Relaxed structures from a DFT study of the Ga vacancy at the Ga core of the 90° Shockley partial in GaAs (F-43m)

They can include metastable forms and reference structures, such as a clean host or a free molecule. Learned potentials proposed many of the starting structures, and made any amorphous part.

The defect in the dipole's cell (As288Ga287, charge +1), relaxed in r2SCAN:
575
Lattice="19.6274 -19.6999 0.0151 21.968 19.6999 -0.0305 0 0 16.0337" pbc="T T T"
Ga 18.014 -12.713 0.007
As 10.983 -10.267 0.02
As 17.974 -10.252 0.006
Ga 20.294 -9.437 0.004
As 20.322 -6.978 0.004
As 27.203 -6.977 0.002
Ga 22.639 -6.155 0.001
Ga 29.508 -6.188 0.02
Ga 8.657 -6.075 0.014
As 22.749 -3.693 -0.002
As 29.563 -3.732 0.013
As 8.643 -3.59 0.017
Ga 3.872 -2.862 0.005
Ga 25.069 -2.861 -0.008
Ga 11 -2.697 0.006
Ga 8.243 0.547 0.003
As 35.462 2.824 -0.002
As 7.703 2.949 -0.006
As 21.1 2.866 -0.01
Ga 16.531 3.69 0.001
Ga 23.442 3.708 -0.01
Ga 37.777 3.708 -0.019
As 16.661 6.143 0.006
As 30.599 6.097 0.028
As 23.569 6.164 -0.005
Ga 32.941 6.945 -0.003
Ga 12.143 7.025 -0.009
Ga 18.966 6.965 -0.001
Ga 25.906 6.981 -0.001
As 12.142 9.446 0.002
As 19.014 9.421 0.002
As 25.959 9.448 -0.004
Ga 14.439 10.224 0.031
Ga 21.316 10.259 -0.007
Ga 28.291 10.277 0.007
As 21.299 12.72 -0.013
As 28.297 12.755 -0.007
Ga 16.701 13.473 -0.01
Ga 23.607 13.549 -0.016
Ga 18.871 16.8 -0.026
Ga 30.581 3.612 0.082
As 14.415 12.661 0.071
Ga 31.878 -3.009 0.214
As 32.438 -0.62 0.721
As 34.737 -0.611 1.737
As 12.263 -3.645 1.934
As 28.773 -0.471 1.946
Ga 24.281 0.426 1.927
Ga 39.328 0.433 1.943
As 22.036 19.28 1.931
As 17.014 -16.817 1.999
Ga 19.322 -15.987 1.999
As 19.19 -13.535 2.004
As 26.059 -13.486 1.99
Ga 14.48 -12.751 2.012
Ga 21.496 -12.717 2
As 14.469 -10.268 2.007
As 21.448 -10.262 2.004
As 28.309 -10.229 1.999
Ga 30.618 -9.483 2.011
Ga 9.817 -9.412 2.027
Ga 16.803 -9.436 2.011
Ga 23.75 -9.438 2
As 30.61 -7.06 2.013
As 16.833 -6.965 2.012
As 23.769 -6.983 2.003
As 9.836 -6.92 2.019
Ga 19.171 -6.154 2.008
Ga 26.07 -6.166 2.002
Ga 12.188 -6.113 1.978
As 5.085 -3.653 2.019
As 19.279 -3.691 2.006
As 26.156 -3.71 1.998
Ga 35.116 -3.03 2.005
Ga 21.618 -2.864 1.996
Ga 28.462 -2.927 2.012
Ga 7.418 -2.779 2.029
Ga 14.645 -2.844 1.989
As 14.945 -0.387 1.958
As 21.912 -0.412 1.971
Ga 4.774 0.442 2.008
Ga 17.32 0.419 1.972
Ga 11.054 0.625 1.983
As 4.279 2.874 1.989
As 17.652 2.861 1.996
As 24.607 2.87 1.982
As 10.876 3.035 1.993
Ga 34.166 3.566 2.004
Ga 19.975 3.692 1.993
Ga 26.989 3.666 1.993
Ga 6.519 3.781 1.97
Ga 13.185 3.778 2.021
As 20.105 6.148 2.001
As 27.077 6.134 1.997
As 34.107 6.064 1.992
As 13.248 6.212 2.01
Ga 29.429 6.933 2.037
Ga 8.707 7.045 1.962
Ga 15.553 6.972 2.015
Ga 22.42 6.985 1.998
As 15.578 9.413 2.027
As 22.473 9.446 1.998
As 29.462 9.421 2.011
Ga 17.87 10.237 2.006
Ga 24.792 10.275 1.996
As 17.843 12.688 2.004
As 24.787 12.74 1.99
Ga 20.131 13.525 1.991
Ga 27.11 13.579 1.994
As 20.034 15.981 1.976
Ga 22.319 16.819 1.966
Ga 32.898 -6.29 2.117
As 7.223 -0.303 2.101
As 31.708 2.769 2.135
As 32.861 -3.86 2.24
Ga 31.025 0.397 2.447
As 3.514 -0.417 3.948
As 38.124 -0.426 3.894
Ga 27.617 0.405 3.9
Ga 35.728 0.415 3.87
As 20.464 -16.827 4.005
Ga 22.752 -15.994 4.01
As 15.69 -13.545 4.012
As 22.632 -13.544 4.009
Ga 18.015 -12.72 4.009
Ga 24.916 -12.711 4.01
As 10.985 -10.281 4.024
As 17.976 -10.259 4.012
As 24.869 -10.267 4.01
Ga 27.159 -9.457 4.006
Ga 13.313 -9.418 4.016
Ga 20.296 -9.441 4.01
As 20.321 -6.981 4.01
As 27.156 -7.027 4.009
As 13.334 -6.936 4.01
Ga 29.467 -6.32 4.014
Ga 22.637 -6.157 4.007
Ga 15.679 -6.119 4.019
Ga 8.675 -6.041 4.028
As 29.458 -3.907 4.001
As 36.256 -3.761 4.026
As 22.74 -3.698 4.002
As 15.768 -3.646 4.03
As 8.691 -3.532 4.031
Ga 3.819 -2.876 4
Ga 11.158 -2.859 3.974
Ga 18.139 -2.855 4.014
Ga 25.056 -2.874 3.998
As 11.776 -0.454 3.971
As 18.398 -0.403 4.022
As 25.306 -0.419 3.971
Ga 1.181 0.422 3.955
Ga 20.779 0.419 3.991
As 28.13 2.826 4.021
As 14.274 2.888 4.002
As 21.109 2.865 3.994
As 35.437 2.855 3.989
As 7.561 3.022 4.01
Ga 16.574 3.696 4.015
Ga 23.452 3.697 3.989
Ga 37.78 3.697 3.97
Ga 9.809 3.898 4.021
As 16.671 6.146 4.017
As 23.576 6.158 3.996
As 9.831 6.305 3.982
Ga 32.942 6.928 4.006
Ga 12.137 7.032 4.012
Ga 18.973 6.965 4.007
Ga 25.911 6.978 3.998
As 19.013 9.417 4.006
As 25.964 9.448 3.997
As 12.134 9.458 4.013
Ga 14.444 10.204 4.039
Ga 21.312 10.252 4.002
Ga 28.298 10.283 4.007
As 21.286 12.709 3.995
As 28.309 12.767 3.997
Ga 16.701 13.487 4.015
Ga 23.59 13.534 3.988
As 23.486 15.99 3.975
Ga 18.875 16.82 3.971
Ga 14.059 0.437 4.073
Ga 30.563 3.604 4.129
As 30.592 6.088 4.069
As 14.432 12.633 4.078
Ga 31.669 -3.034 4.243
Ga 8.108 0.645 4.27
As 31.144 -0.632 4.77
Ga 10.265 0.645 5.466
As 28.834 -0.616 5.758
As 34.8 -0.477 5.918
Ga 39.291 0.419 5.915
As 10.928 2.965 5.947
As 22.027 19.287 5.938
As 16.985 -16.828 6.011
Ga 19.299 -16 6.014
As 19.176 -13.545 6.018
As 26.043 -13.493 6.033
Ga 14.52 -12.714 6.022
Ga 21.483 -12.725 6.02
As 21.438 -10.269 6.018
As 14.492 -10.246 6.019
As 28.303 -10.222 6.017
Ga 30.612 -9.467 6.032
Ga 9.817 -9.423 6.028
Ga 16.82 -9.425 6.017
Ga 23.739 -9.446 6.019
As 16.847 -6.96 6.017
As 23.755 -6.994 6.016
As 30.608 -7.038 6.039
As 9.83 -6.934 6.028
Ga 26.057 -6.195 6.017
Ga 12.177 -6.096 6.032
Ga 19.181 -6.149 6.015
As 5.005 -3.716 6.006
As 19.29 -3.689 6.013
As 26.117 -3.748 6.012
As 12.231 -3.613 6.05
Ga 28.419 -3.02 5.986
Ga 21.626 -2.863 6.009
Ga 35.095 -2.941 6.014
Ga 7.306 -2.836 6.005
As 6.747 -0.422 6.009
As 21.895 -0.41 6.008
Ga 4.479 0.411 6.017
Ga 24.238 0.436 5.991
As 4.231 2.872 6.01
As 17.676 2.86 6.019
As 24.583 2.878 6.005
Ga 13.217 3.745 6.01
Ga 19.991 3.687 6.006
Ga 26.95 3.69 5.998
Ga 34.248 3.681 6.034
Ga 6.479 3.769 6.031
As 20.11 6.145 6.01
As 27.062 6.15 6.01
As 34.163 6.142 6.008
As 13.252 6.186 6.002
Ga 8.692 7.05 5.998
Ga 15.552 6.971 6.025
Ga 22.422 6.972 6.003
Ga 29.411 6.956 6.045
As 15.577 9.412 6.041
As 22.465 9.43 6.004
As 29.453 9.431 6.019
Ga 17.873 10.227 6.011
Ga 24.781 10.248 6.001
As 17.85 12.673 6.008
As 24.755 12.707 5.994
Ga 20.13 13.531 5.997
Ga 27.07 13.529 5.992
As 20.027 15.99 5.982
Ga 22.311 16.825 5.977
Ga 32.906 -6.28 6.091
Ga 14.63 -2.798 6.061
Ga 17.291 0.417 6.076
As 31.913 2.822 6.147
As 32.877 -3.847 6.169
As 14.91 -0.343 6.206
Ga 32.564 0.443 6.449
As 10.117 -0.424 7.65
Ga 10.81 -2.8 7.935
As 25.463 -0.416 7.93
Ga 27.868 0.419 7.893
Ga 35.958 0.387 7.878
As 20.454 -16.83 8.027
Ga 22.743 -15.997 8.033
As 15.694 -13.541 8.029
As 22.637 -13.541 8.029
Ga 18.015 -12.717 8.027
Ga 24.92 -12.689 8.037
As 10.984 -10.274 8.036
As 17.977 -10.256 8.024
As 24.886 -10.242 8.028
Ga 13.315 -9.427 8.028
Ga 20.295 -9.437 8.023
Ga 27.183 -9.421 8.027
As 20.323 -6.977 8.021
As 27.201 -6.975 8.025
As 13.348 -6.949 8.023
Ga 8.595 -6.151 8.027
Ga 22.639 -6.151 8.02
Ga 29.507 -6.188 8.036
Ga 15.693 -6.137 8.028
As 36.247 -3.787 8.003
As 8.507 -3.696 8.014
As 15.797 -3.674 8.037
As 22.749 -3.689 8.014
As 29.565 -3.731 8.027
Ga 3.817 -2.881 8.019
Ga 18.157 -2.868 8.027
Ga 25.068 -2.859 8.01
As 38.267 -0.433 7.961
Ga 1.139 0.413 8.027
Ga 7.851 0.374 8.01
Ga 20.778 0.418 8.02
As 35.462 2.821 8.017
As 7.635 2.861 7.977
As 21.104 2.864 8.02
As 28.167 2.855 7.979
As 14.338 2.99 8.021
Ga 16.617 3.749 8.02
Ga 23.441 3.701 8.013
Ga 37.779 3.702 8.003
Ga 9.857 3.807 7.956
As 30.597 6.094 8.044
As 9.833 6.234 7.979
As 16.699 6.185 8.026
As 23.564 6.155 8.014
Ga 32.941 6.939 8.013
Ga 12.131 7.007 7.999
Ga 18.993 6.99 8.015
Ga 25.897 6.964 8.017
As 12.134 9.433 8.006
As 19.021 9.437 8.019
As 25.94 9.424 8.012
Ga 14.433 10.219 8.045
Ga 28.268 10.239 8.024
Ga 21.319 10.261 8.009
As 21.287 12.717 8.004
As 28.246 12.702 8.004
Ga 16.7 13.471 8.006
Ga 23.589 13.535 7.999
As 23.483 15.991 7.987
Ga 18.874 16.801 7.993
As 3.482 -0.425 8.072
As 18.435 -0.419 8.059
Ga 30.58 3.61 8.097
As 14.413 12.658 8.085
Ga 31.88 -3.009 8.23
Ga 13.779 0.618 8.261
As 32.444 -0.62 8.736
Ga 11.525 0.62 9.291
As 34.742 -0.613 9.755
As 12.189 -3.533 9.93
Ga 24.293 0.427 9.949
As 10.967 2.972 9.921
As 17.008 -16.821 10.029
Ga 19.313 -15.99 10.034
As 19.186 -13.537 10.031
As 26.074 -13.539 10.02
Ga 14.479 -12.756 10.033
Ga 21.491 -12.717 10.031
As 14.471 -10.274 10.032
As 21.447 -10.262 10.027
As 28.312 -10.254 10.02
Ga 30.615 -9.489 10.021
Ga 9.818 -9.415 10.04
Ga 16.806 -9.444 10.029
Ga 23.747 -9.433 10.03
As 30.609 -7.064 10.025
As 16.841 -6.976 10.032
As 23.769 -6.979 10.024
As 9.831 -6.927 10.023
Ga 19.176 -6.159 10.028
Ga 26.071 -6.163 10.024
Ga 12.164 -6.034 9.987
As 5.023 -3.699 10.027
As 19.291 -3.698 10.031
As 26.157 -3.707 10.015
Ga 35.118 -3.032 10.024
Ga 7.339 -2.854 10.046
Ga 21.627 -2.863 10.019
Ga 28.464 -2.928 10.028
Ga 14.619 -2.794 10.013
As 28.774 -0.47 9.959
As 21.934 -0.414 10
Ga 39.319 0.428 9.992
As 4.286 2.868 10.015
As 17.661 2.863 10.035
As 24.609 2.871 10.006
Ga 34.164 3.565 10.022
Ga 6.562 3.708 9.989
Ga 19.976 3.69 10.027
Ga 26.989 3.665 10.014
Ga 13.198 3.859 9.976
As 20.106 6.146 10.022
As 27.075 6.132 10.016
As 34.105 6.063 10.01
As 13.264 6.271 10.018
Ga 8.718 7.011 9.996
Ga 15.569 7.001 10.026
Ga 22.417 6.979 10.019
As 15.586 9.435 10.043
As 22.465 9.437 10.016
As 29.46 9.415 10.028
Ga 17.877 10.249 10.025
Ga 24.781 10.257 10.015
As 17.845 12.696 10.023
As 24.761 12.718 10.007
Ga 20.133 13.528 10.012
Ga 27.079 13.541 10.009
As 20.032 15.982 10
Ga 22.316 16.817 9.998
As 22.023 19.277 10.012
Ga 32.897 -6.293 10.133
As 7.043 -0.399 10.146
As 14.98 -0.362 10.148
Ga 4.663 0.423 10.069
Ga 17.331 0.415 10.086
Ga 29.429 6.93 10.055
As 31.706 2.769 10.151
As 32.862 -3.862 10.256
Ga 31.027 0.397 10.459
As 11.075 -0.2 11.627
Ga 11.026 -2.668 11.936
As 38.11 -0.428 11.93
Ga 27.626 0.405 11.918
Ga 35.719 0.415 11.893
As 20.485 -16.826 12.033
Ga 22.778 -16 12.032
As 15.687 -13.548 12.032
As 22.645 -13.549 12.032
Ga 18.011 -12.722 12.031
Ga 24.936 -12.729 12.026
As 10.982 -10.275 12.042
As 17.976 -10.263 12.031
As 24.878 -10.281 12.027
Ga 27.167 -9.468 12.023
Ga 13.303 -9.397 12.023
Ga 20.295 -9.444 12.029
As 20.325 -6.986 12.029
As 27.159 -7.035 12.026
As 13.321 -6.906 12.005
Ga 29.469 -6.325 12.03
Ga 22.638 -6.155 12.026
Ga 8.662 -6.074 12.029
Ga 15.677 -6.126 12.029
As 29.458 -3.911 12.017
As 36.255 -3.761 12.047
As 15.761 -3.662 12.025
As 22.747 -3.698 12.021
As 8.658 -3.589 12.016
Ga 3.837 -2.885 12.038
Ga 18.136 -2.866 12.029
Ga 25.062 -2.872 12.017
As 25.319 -0.418 11.991
Ga 1.21 0.424 12.031
Ga 20.82 0.418 12.03
Ga 8.453 0.539 11.994
Ga 13.616 0.527 12.049
As 28.134 2.827 12.04
As 7.738 2.917 11.98
As 14.186 2.941 12.01
As 21.111 2.866 12.025
As 35.432 2.855 12.01
Ga 16.515 3.686 12.02
Ga 23.453 3.698 12.015
Ga 37.774 3.695 11.994
Ga 9.993 3.792 12.049
As 16.658 6.143 12.031
As 9.874 6.228 11.985
As 23.575 6.158 12.018
Ga 32.941 6.932 12.023
Ga 18.962 6.961 12.022
Ga 25.909 6.976 12.018
Ga 12.139 7.055 12.024
As 19.011 9.416 12.024
As 25.959 9.444 12.016
As 12.135 9.475 12.027
Ga 21.311 10.252 12.021
Ga 28.291 10.274 12.024
As 21.289 12.71 12.016
As 28.297 12.753 12.009
Ga 16.702 13.49 12.036
Ga 23.594 13.534 12.013
As 23.498 15.991 12.003
Ga 18.874 16.819 11.996
As 3.56 -0.424 12.064
As 18.46 -0.419 12.068
Ga 30.564 3.606 12.147
As 30.592 6.091 12.088
Ga 14.447 10.21 12.057
As 14.433 12.637 12.097
Ga 31.669 -3.036 12.259
As 31.144 -0.633 12.784
As 28.837 -0.619 13.776
As 34.788 -0.479 13.937
Ga 39.29 0.423 13.942
As 16.991 -16.824 14.029
Ga 19.307 -15.998 14.031
As 19.179 -13.543 14.036
As 26.094 -13.534 14.022
Ga 14.514 -12.708 14.035
Ga 21.487 -12.726 14.033
As 21.44 -10.27 14.034
As 14.486 -10.24 14.023
As 28.319 -10.246 14.027
Ga 9.819 -9.41 14.048
Ga 16.817 -9.427 14.032
Ga 23.742 -9.446 14.026
As 16.847 -6.966 14.026
As 23.757 -6.995 14.03
As 9.834 -6.919 14.039
Ga 19.18 -6.157 14.03
Ga 26.059 -6.196 14.03
Ga 12.162 -6.038 14.011
As 26.12 -3.75 14.028
As 5.081 -3.671 14.034
As 19.293 -3.7 14.025
As 12.175 -3.545 13.995
Ga 28.421 -3.023 14.003
Ga 21.63 -2.867 14.026
Ga 35.091 -2.941 14.032
Ga 7.419 -2.829 14.029
Ga 14.576 -2.833 14.025
As 7.233 -0.357 13.994
As 14.803 -0.372 14.023
As 21.931 -0.418 14.032
Ga 4.78 0.434 14.014
Ga 17.243 0.424 14.028
Ga 24.263 0.437 14.014
As 10.941 2.71 13.984
As 4.321 2.87 14.009
As 17.626 2.861 14.026
As 24.592 2.88 14.024
Ga 6.594 3.711 13.992
Ga 19.963 3.686 14.024
Ga 26.957 3.694 14.017
Ga 13.06 3.8 13.995
As 20.099 6.144 14.026
As 34.16 6.145 14.025
As 13.25 6.225 14.021
As 27.066 6.155 14.029
Ga 8.74 7.018 13.992
Ga 15.548 6.978 14.038
Ga 22.418 6.977 14.022
As 22.472 9.438 14.023
As 29.456 9.44 14.037
Ga 17.874 10.23 14.029
Ga 24.792 10.265 14.021
As 17.855 12.675 14.027
As 24.783 12.73 14.015
Ga 20.134 13.533 14.018
Ga 27.107 13.562 14.015
As 20.036 15.992 14.004
Ga 22.324 16.824 14.003
As 22.028 19.284 13.976
Ga 30.617 -9.467 14.053
As 30.609 -7.039 14.058
Ga 32.906 -6.281 14.11
Ga 34.244 3.684 14.052
Ga 29.414 6.963 14.065
As 15.581 9.417 14.06
As 32.874 -3.847 14.187
As 31.911 2.823 14.165
Ga 32.556 0.443 14.468
As 10.958 -0.222 15.806
Ga 27.874 0.418 15.912
Ga 35.947 0.39 15.891
Ga 9.957 3.827 15.874
As 20.488 -16.825 16.027
Ga 22.783 -16 16.023
As 15.692 -13.536 16.04
As 22.653 -13.544 16.03
Ga 24.936 -12.695 16.011
As 24.893 -10.246 16.026
Ga 13.313 -9.418 16.028
Ga 27.189 -9.423 16.026
As 13.341 -6.941 16.002
Ga 15.688 -6.138 16.029
As 36.245 -3.787 16.019
As 15.784 -3.674 16.012
Ga 18.147 -2.874 16.023
As 3.63 -0.398 16.025
As 18.42 -0.422 16.006
As 25.473 -0.419 15.954
As 38.25 -0.436 15.971
Ga 1.228 0.424 16.005
Ga 20.773 0.419 16.009
Ga 13.736 0.545 16.019
As 28.171 2.855 15.997
As 14.19 2.958 16.006
As 9.858 6.249 16.011
As 23.524 16.01 16.005
